Relaxed surfaces of TiNiGe (Pnma)

Miller indices refer to the conventional cell with roughly a = 6.2 Å, b = 3.7 Å, c = 7.1 Å. A slab's termination, or an adsorbate's site, needn't be the most stable one. Unless it was free, the lattice is the bulk crystal's, which may come from another functional.

A (210) slab (20 Ge, 20 Ni and 20 Ti atoms), relaxed in r2SCAN:
60
Lattice="7.0933 0 0 0 9.7079 0 0 0 25.5214" pbc="T T F"
Ge 6.224 2.312 7.263
Ge 4.416 7.166 7.263
Ti 4.927 4.653 7.673
Ti 5.713 9.507 7.673
Ni 4.023 1.833 8.056
Ni 6.617 6.687 8.056
Ni 0.359 4.129 8.197
Ni 3.187 8.983 8.197
Ge 2.648 3.696 8.364
Ge 0.899 8.55 8.364
Ti 1.326 1.415 8.472
Ti 2.221 6.269 8.472
Ge 4.39 0.337 9.845
Ge 6.25 5.191 9.845
Ti 5.74 2.622 9.902
Ti 4.9 7.476 9.902
Ni 3.951 4.633 10.245
Ni 6.689 9.487 10.245
Ni 3.077 2.208 10.441
Ni 0.47 7.062 10.441
Ti 1.372 4.206 10.805
Ti 2.175 9.06 10.805
Ge 0.823 1.652 10.993
Ge 2.724 6.506 10.993
Ge 4.395 3.182 12.141
Ge 6.245 8.036 12.141
Ti 4.886 0.631 12.326
Ti 5.754 5.485 12.326
Ni 6.665 2.69 12.683
Ni 3.975 7.544 12.683
Ni 0.428 0.165 12.838
Ni 3.119 5.019 12.838
Ti 2.208 2.223 13.195
Ti 1.339 7.077 13.195
Ge 0.848 4.527 13.38
Ge 2.699 9.381 13.38
Ge 6.27 1.203 14.528
Ge 4.37 6.057 14.528
Ti 4.919 3.503 14.716
Ti 5.721 8.357 14.716
Ni 4.017 0.647 15.08
Ni 6.623 5.501 15.08
Ni 0.404 3.075 15.277
Ni 3.142 7.929 15.277
Ti 1.354 0.233 15.62
Ti 2.193 5.087 15.62
Ge 2.704 2.518 15.677
Ge 0.843 7.372 15.677
Ti 5.768 1.44 17.05
Ti 4.872 6.294 17.05
Ge 6.194 4.013 17.157
Ge 4.446 8.867 17.157
Ni 3.906 3.58 17.324
Ni 6.734 8.434 17.324
Ni 3.071 1.022 17.466
Ni 0.476 5.876 17.466
Ti 1.38 3.056 17.849
Ti 2.167 7.91 17.849
Ge 0.87 0.543 18.259
Ge 2.677 5.397 18.259

A (101) slab (12 Ge, 12 Ni and 12 Ti atoms), relaxed in r2SCAN:
36
Lattice="3.7226 0 0 0 9.4408 0 0 0 27.4608" pbc="T T F"
Ge 0.931 0.149 7.255
Ti 2.792 2.066 7.68
Ti 0.931 6.978 7.859
Ge 0.931 3.815 8.222
Ni 2.792 5.187 8.251
Ni 2.792 9.145 8.688
Ni 0.931 1.503 9.359
Ge 2.792 6.991 9.689
Ni 0.931 5.566 10.027
Ti 2.792 3.601 10.345
Ti 0.931 8.512 10.625
Ge 2.792 0.995 10.728
Ge 0.931 4.337 12.038
Ti 2.792 6.264 12.196
Ti 0.931 1.759 12.372
Ni 2.792 9.204 12.794
Ge 0.931 7.813 13.158
Ni 2.792 3.831 13.37
Ni 0.931 5.61 14.09
Ge 2.792 1.628 14.303
Ni 0.931 0.237 14.666
Ti 2.792 7.682 15.088
Ti 0.931 3.177 15.265
Ge 2.792 5.103 15.423
Ge 0.931 8.446 16.732
Ti 2.792 0.929 16.835
Ti 0.931 5.839 17.116
Ni 2.792 3.875 17.434
Ge 0.931 2.45 17.771
Ni 2.792 7.937 18.101
Ni 0.931 0.296 18.773
Ni 0.931 4.254 19.21
Ge 2.792 5.626 19.239
Ti 2.792 2.462 19.602
Ti 0.931 7.375 19.781
Ge 2.792 9.292 20.206

A (112) slab (20 Ge, 20 Ni and 20 Ti atoms), relaxed in r2SCAN:
60
Lattice="7.2575 0 0 -3.4386 9.5479 0 0 0 25.4663" pbc="T T F"
Ge 2.182 4.744 7.326
Ge -0.755 7.198 7.271
Ni 0.668 9.008 7.661
Ti 4.118 6.405 7.789
Ti 6.14 1.691 7.995
Ni 1.442 2.665 8.069
Ni 4.299 3.801 8.085
Ge 3.544 1.621 8.267
Ti -0.384 4.793 8.329
Ge 2.922 8.656 8.322
Ti -1.872 9.369 8.393
Ni 1.386 6.741 8.464
Ni -1.024 7.038 9.683
Ge 0.121 2.768 9.931
Ge 4.759 5.212 9.911
Ti 2.256 4.389 10.014
Ti 0.819 9.124 10.025
Ni 6.966 0.47 10.313
Ni 2.216 1.614 10.303
Ti 4.863 2.575 10.531
Ti 3.442 7.37 10.664
Ge 1.005 6.552 10.822
Ni -0.475 4.741 11.038
Ge -1.654 8.95 10.977
Ge 5.474 0.606 12.146
Ni 4.311 4.831 12.136
Ge 2.795 3.031 12.153
Ti 0.325 2.197 12.468
Ti -1.108 6.901 12.478
Ni 1.652 7.909 12.71
Ni -3.181 9.048 12.757
Ti 3.017 0.508 12.988
Ti 1.584 5.212 12.998
Ni 4.856 2.577 13.33
Ge -0.885 4.377 13.313
Ge 3.693 6.803 13.32
Ni 2.384 2.668 14.428
Ge 0.124 8.007 14.49
Ge 0.905 0.857 14.644
Ti 5.724 0.039 14.802
Ti 4.304 4.834 14.935
Ni -0.306 5.794 15.164
Ni 2.201 6.939 15.153
Ti -2.349 7.833 15.441
Ti -0.346 3.02 15.452
Ge 1.788 4.64 15.535
Ge 4.408 2.197 15.555
Ni 2.934 0.371 15.784
Ni 0.523 0.668 17.003
Ti 2.294 2.616 17.137
Ti 0.342 7.587 17.073
Ge 2.806 8.301 17.144
Ge -1.634 5.788 17.2
Ni 4.868 3.607 17.382
Ni 0.467 4.744 17.397
Ti 3.027 5.718 17.471
Ti 5.049 1.004 17.677
Ni -2.197 7.949 17.805
Ge -0.272 2.665 18.14
Ge 2.664 0.211 18.195

A (013) slab (24 Ge, 24 Ni and 24 Ti atoms), relaxed in r2SCAN:
72
Lattice="6.23 0 0 0 13.2301 0 0 0 25.4291" pbc="T T F"
Ge 1.562 3.414 7.302
Ge 1.553 10.029 7.302
Ti 6.217 1.356 7.671
Ge 4.742 5.992 7.701
Ti 3.128 7.971 7.671
Ge 4.603 12.607 7.701
Ni 0.866 5.6 7.843
Ni 2.249 12.215 7.843
Ni 5.49 3.747 7.922
Ni 3.855 10.362 7.922
Ti 3.191 1.564 8.176
Ti 6.154 8.179 8.176
Ti 2.984 4.624 9.203
Ti 0.131 11.239 9.203
Ge 1.449 0.339 9.571
Ni 0.903 2.63 9.6
Ge 1.666 6.954 9.571
Ni 2.212 9.245 9.6
Ni 5.314 0.508 9.864
Ge 4.727 2.791 9.89
Ni 4.031 7.123 9.864
Ge 4.618 9.406 9.89
Ti 6.063 5.149 10.073
Ti 3.282 11.764 10.073
Ti 2.965 1.524 11.344
Ti 0.15 8.139 11.344
Ge 1.628 3.826 11.5
Ge 1.487 10.441 11.5
Ni 2.3 6.042 11.583
Ni 0.815 12.657 11.583
Ni 4.003 4.022 11.823
Ni 5.342 10.637 11.823
Ge 4.65 6.291 11.973
Ge 4.695 12.906 11.973
Ti 6.071 1.995 12.074
Ti 3.274 8.61 12.074
Ti 0.159 4.95 13.355
Ti 2.956 11.565 13.355
Ge 1.58 0.655 13.456
Ge 1.535 7.27 13.456
Ni 2.227 2.924 13.607
Ni 0.888 9.539 13.607
Ni 3.93 0.903 13.846
Ni 5.415 7.518 13.846
Ge 4.602 3.12 13.929
Ge 4.743 9.735 13.929
Ti 3.265 5.421 14.085
Ti 6.08 12.036 14.085
Ti 0.167 1.796 15.356
Ti 2.948 8.411 15.356
Ge 1.503 4.154 15.539
Ge 1.612 10.769 15.539
Ni 0.916 6.437 15.565
Ni 2.199 13.052 15.565
Ni 5.327 4.315 15.829
Ni 4.018 10.931 15.829
Ge 4.781 6.607 15.858
Ge 4.564 13.222 15.858
Ti 3.246 2.321 16.226
Ti 6.099 8.937 16.226
Ti 3.039 5.381 17.253
Ti 0.076 11.996 17.253
Ni 0.74 3.199 17.507
Ni 2.375 9.814 17.507
Ni 5.364 1.346 17.586
Ni 3.981 7.961 17.586
Ge 1.488 0.954 17.728
Ge 1.627 7.569 17.728
Ti 0.013 5.589 17.758
Ti 3.102 12.204 17.758
Ge 4.668 3.531 18.127
Ge 4.677 10.146 18.127
